Relaxed surfaces of SmNi4As2 (P42/mnm)

Miller indices refer to the conventional cell with roughly a = 7.3 Å, c = 3.7 Å. A slab's termination, or an adsorbate's site, needn't be the most stable one. Unless it was free, the lattice is the bulk crystal's, which may come from another functional.

A (211) slab (20 As, 40 Ni and 10 Sm atoms), relaxed in r2SCAN:
70
Lattice="8.1868 0 0 -3.4212 9.8657 0 0 0 26.8879" pbc="T T F"
As 4.23 1.697 7.836
As 0.026 1.452 7.997
Ni 1.963 9.531 8.078
Ni 3.25 7.294 8.338
Sm 4.743 4.496 8.414
Sm -1.091 9.484 8.437
Ni 2.052 2.631 8.467
As 1.021 7.475 8.595
Ni 1.619 5.232 8.68
Ni -0.247 3.651 8.761
Ni -0.777 6.086 8.959
Ni 6.198 1.705 9.233
As 5.395 7.296 9.154
Ni 4.106 9.417 9.347
Ni 3.847 1.904 10.209
As 2.564 3.922 10.337
Ni 1.663 9.51 10.419
As 6.51 3.636 10.583
Ni 0.357 4.949 10.837
Sm 3.009 6.776 10.946
Ni -0.009 7.538 10.882
Sm 0.67 1.822 10.962
Ni 6.105 5.935 11.033
Ni -2.448 8.462 11.224
As -0.485 9.835 11.338
Ni 4.465 3.96 11.699
As 3.668 9.543 11.705
Ni 5.78 1.685 11.806
Ni 2.068 4.169 12.644
Ni 3.353 1.894 12.743
As 0.781 6.197 12.77
As 4.858 5.881 13.063
Ni -1.327 7.231 13.143
Sm -1.038 4.05 13.444
Sm 1.344 8.983 13.444
Ni -1.756 9.781 13.368
Ni 4.445 8.185 13.52
Ni 7.437 0.869 13.744
As 1.252 2.22 13.825
As 5.329 1.904 14.118
Ni 2.758 6.206 14.145
Ni 4.042 3.932 14.244
Ni 0.33 6.415 15.082
Ni 1.645 4.14 15.188
As -0.979 8.423 15.183
As 3.174 8.131 15.55
Ni -3.049 9.504 15.664
Sm 3.101 1.324 15.942
Ni 0.005 2.166 15.855
Sm 5.44 6.278 15.926
Ni 6.12 0.563 16.005
Ni 5.753 3.152 16.051
As -0.4 4.465 16.305
Ni 1.026 8.456 16.469
As 3.546 4.179 16.551
Ni 2.263 6.197 16.679
Ni -1.417 8.549 17.541
As 0.716 0.804 17.733
Ni -0.088 6.396 17.655
Ni 6.887 2.015 17.929
Ni 6.357 4.449 18.127
Ni 4.491 2.869 18.208
As 5.089 0.625 18.293
Ni 4.058 5.47 18.42
Sm 1.367 3.605 18.474
Sm 3.78 8.482 18.451
Ni 2.86 0.806 18.55
Ni 0.726 8.435 18.809
As -2.103 6.649 18.89
As 1.88 6.404 19.051

A (221) slab (20 As, 40 Ni and 10 Sm atoms), relaxed in r2SCAN with the first 26 atoms held:
70
Lattice="10.2975 0 0 5.1487 9.0844 0 0 0 25.8055" pbc="T T F"
Sm 5.149 4.625 10.911
As 8.038 4.625 10.911
As 12.557 4.625 10.911
Ni 2.911 2.322 10.958
Ni 7.387 2.322 10.958
Ni 8.954 8.976 11.189
Ni 11.641 8.976 11.189
As 5.149 1.802 11.713
Sm 10.297 6.166 11.972
As 10.297 1.446 12.231
Ni 8.954 3.356 12.755
Ni 11.641 3.356 12.755
Ni 2.238 0.926 12.986
Ni 8.06 0.926 12.986
Sm 5.149 7.708 13.032
As 8.038 7.708 13.032
As 12.557 7.708 13.032
Ni 7.387 5.405 13.078
Ni 13.208 5.405 13.078
Ni 3.806 2.975 13.31
Ni 6.492 2.975 13.31
As 5.149 4.886 13.834
Sm 5.149 0.165 14.093
As 10.297 4.529 14.352
Ni 8.954 6.44 14.876
Ni 11.641 6.44 14.876
Sm 5.149 8.88 7.814
As 5.149 4.544 7.859
As 2.24 1.554 8.671
As 8.058 1.554 8.671
Ni 3.817 6.298 8.724
Ni 6.481 6.298 8.724
Sm 5.149 1.601 8.759
Ni 3.094 3.863 8.87
Ni 7.204 3.863 8.87
Ni 7.981 8.335 8.981
Ni 12.614 8.335 8.981
Ni 8.885 5.988 9.245
Ni 11.71 5.988 9.245
As 10.297 7.806 9.307
Sm 10.297 3.156 9.708
As 5.149 7.496 10.205
Ni 1.337 0.335 10.614
Ni 8.96 0.335 10.614
Ni 7.359 6.956 10.955
Ni 13.236 6.956 10.955
As 2.904 1.763 15.114
As 7.394 1.763 15.114
Ni 8.075 4.049 15.078
Ni 12.52 4.049 15.078
Ni 7.281 8.482 15.095
Ni 13.314 8.482 15.095
Sm 10.297 1.661 15.157
Ni 3.804 6.024 15.418
Ni 6.493 6.024 15.418
As 5.149 7.758 16.172
Sm 5.149 3.253 16.393
As 10.297 7.643 16.746
Ni 3.759 0.407 16.767
Ni 6.539 0.407 16.767
Ni 8.01 7.132 17.023
Ni 12.585 7.132 17.023
Ni 2.034 2.526 17.139
Ni 8.263 2.526 17.139
Ni 1.348 0.149 17.289
Ni 8.95 0.149 17.289
As 2.86 4.835 17.268
As 7.437 4.835 17.268
Sm 10.297 4.762 17.352
As 10.297 1.854 18.201

A (110) slab (8 As, 16 Ni and 4 Sm atoms), relaxed in r2SCAN with the first 11 atoms held:
28
Lattice="3.7422 0 0 0 10.2975 0 0 0 24.4144" pbc="T T F"
As 0 0 10.619
Ni 1.871 3.806 10.641
Ni 1.871 6.492 10.641
Ni 0 2.238 11.536
Ni 0 8.06 11.536
Sm 1.871 0 12.879
As 1.871 2.889 12.879
Sm 0 5.149 12.879
As 1.871 7.408 12.879
Ni 0 2.238 14.222
Ni 0 8.06 14.222
As 1.871 2.283 7.716
As 1.871 8.015 7.716
Sm 0 0 7.771
Sm 1.871 5.149 7.878
Ni 0 2.875 9.061
Ni 0 7.423 9.061
Ni 1.871 1.344 9.959
As 0 5.149 9.991
Ni 1.871 8.953 9.959
Ni 1.871 3.85 15.115
Ni 1.871 6.447 15.115
As 0 0 15.548
Ni 1.871 1.362 15.639
Ni 1.871 8.936 15.639
As 0 5.149 15.984
Ni 0 2.9 16.425
Ni 0 7.398 16.425

A (201) slab (16 As, 32 Ni and 8 Sm atoms), relaxed in r2SCAN:
56
Lattice="7.2814 0 0 0 10.442 0 0 0 25.6136" pbc="T T F"
As 5.141 4.116 8.049
Ni 4.656 1.835 8.191
Sm 3.766 6.716 8.223
Ni 4.139 9.721 8.188
As 1.905 9.145 8.296
Ni 2.534 0.961 8.928
Ni 3.048 3.426 8.959
As 5.908 0.191 9.233
Ni 6.605 5.689 9.211
Ni 6.142 8.326 9.23
Sm 0.077 2.708 9.389
As 1.626 5.214 9.507
Ni 1.155 7.507 9.902
Ni 0.677 9.993 10.087
Ni 4.23 1.885 10.524
Ni 4.74 4.453 10.458
As 5.217 6.789 10.709
Sm 3.667 9.311 10.843
As 1.964 1.289 11.119
Ni 2.478 3.629 11.321
Ni 2.991 6.148 11.319
Ni 6.17 0.54 11.624
Ni 6.679 8.453 11.7
As 5.746 2.886 11.968
Sm 0.059 5.35 12.089
As 1.629 7.817 12.282
Ni 1.101 10.128 12.644
Ni 0.614 2.293 12.702
Ni 4.254 4.556 12.912
Ni 4.742 7.164 12.97
As 5.27 9.474 13.332
Sm 3.7 1.499 13.525
As 2.105 3.963 13.645
Ni 3.038 8.838 13.913
Ni 2.529 6.309 13.99
Ni 6.631 0.702 14.295
Ni 6.119 3.22 14.292
As 5.605 5.56 14.494
Sm 0.026 7.98 14.771
As 1.576 0.061 14.905
Ni 0.589 4.964 15.09
Ni 1.099 2.396 15.156
Ni 4.318 7.298 15.527
Ni 4.796 9.784 15.712
As 5.266 1.635 16.107
Sm 3.718 4.141 16.225
Ni 2.964 1.16 16.403
As 2.268 6.658 16.38
Ni 2.502 8.965 16.384
Ni 6.689 3.423 16.654
Ni 6.174 5.888 16.686
As 5.546 8.147 17.318
Sm 0.125 0.133 17.39
Ni 1.015 5.015 17.422
Ni 0.498 7.57 17.426
As 1.5 2.733 17.564

A (210) slab (32 As, 64 Ni and 16 Sm atoms), relaxed in r2SCAN:
112
Lattice="7.4844 0 0 0 16.2818 0 0 0 28.4854" pbc="T T F"
Sm 1.871 14.382 7.879
Ni 1.871 7.916 8.222
Ni 5.613 7.898 8.224
As 3.744 9.155 8.466
As 7.482 9.155 8.466
As 1.871 0.915 8.574
Ni 0.021 12.046 8.639
Ni 3.722 12.046 8.639
As 5.613 0.905 8.766
Ni 1.871 10.448 8.857
Ni 5.613 10.428 8.888
Ni 0.006 6.672 9.192
Ni 3.736 6.672 9.192
Sm 0.004 3.142 9.307
Sm 3.738 3.142 9.307
Ni 0.025 0.064 9.77
Ni 3.717 0.064 9.77
As 1.871 5.386 9.777
As 5.613 5.39 9.753
As 3.844 13.991 9.821
As 7.383 13.991 9.821
Ni 1.871 12.522 10.167
Ni 5.613 12.482 10.187
Ni 0.007 10.581 10.526
Ni 3.735 10.581 10.526
Sm 1.871 8.136 10.94
Sm 5.613 8.132 10.937
Ni 1.871 15.006 10.898
Ni 1.871 1.273 11.039
Ni 5.613 15.063 10.952
Ni 5.613 1.292 11.084
Ni 3.747 5.551 11.473
Ni 7.48 5.551 11.473
Ni 1.871 3.839 11.784
Ni 5.613 3.842 11.798
As 1.871 10.877 11.976
As 5.613 10.869 11.977
As 0.007 2.362 12.077
As 3.735 2.362 12.077
Ni 0.001 16.221 12.328
Ni 3.742 16.221 12.328
Sm 0.002 13.041 12.623
Sm 3.74 13.041 12.623
Ni 0 9.812 12.99
Ni 3.742 9.812 12.99
As 0 7.384 13.096
As 3.743 7.384 13.096
Ni 1.871 5.917 13.248
Ni 5.613 5.913 13.254
As 1.871 15.17 13.346
As 5.613 15.169 13.367
Ni 3.743 4.179 13.627
Ni 7.483 4.179 13.627
Ni 1.871 8.479 14.126
Ni 5.613 8.475 14.131
Sm 1.871 1.622 14.236
Sm 5.613 1.635 14.249
Ni 1.871 11.063 14.354
Ni 5.613 11.059 14.359
Ni 0.001 15.359 14.858
Ni 3.741 15.359 14.858
As 1.871 4.369 15.119
As 5.613 4.368 15.139
Ni 1.871 13.625 15.231
Ni 5.613 13.621 15.238
As 0 12.155 15.389
As 3.742 12.155 15.389
Ni 0 9.726 15.496
Ni 3.742 9.726 15.496
Sm 3.744 6.497 15.862
Sm 7.482 6.497 15.862
Ni -0.001 3.317 16.158
Ni 3.743 3.317 16.158
As 3.75 0.894 16.409
As 7.477 0.894 16.409
As 1.871 8.669 16.508
As 5.613 8.661 16.51
Ni 1.871 15.696 16.687
Ni 5.613 15.699 16.702
Ni 0.004 13.987 17.012
Ni 3.738 13.987 17.012
Ni 1.871 1.964 17.401
Ni 5.613 1.984 17.446
Ni 1.871 4.475 17.533
Sm 1.871 11.406 17.548
Sm 5.613 11.402 17.546
Ni 5.613 4.532 17.588
Ni 3.749 8.957 17.959
Ni 7.477 8.957 17.959
Ni 5.613 7.017 18.318
Ni 1.871 7.056 18.299
Ni 3.768 3.192 18.715
Ni 7.459 3.192 18.715
As 0.102 5.547 18.664
As 3.641 5.547 18.664
As 1.871 14.148 18.732
As 5.613 14.152 18.708
Sm 3.746 0.115 19.178
Sm 7.48 0.115 19.178
Ni 3.748 12.866 19.293
Ni 7.479 12.866 19.293
Ni 1.871 9.11 19.597
Ni 5.613 9.09 19.629
As 1.871 2.352 19.72
Ni 3.763 7.492 19.847
Ni 7.464 7.492 19.847
As 5.613 2.341 19.911
As 0.002 10.383 20.019
As 3.74 10.383 20.019
Ni 1.871 11.64 20.261
Ni 5.613 11.622 20.264
Sm 5.613 5.156 20.606
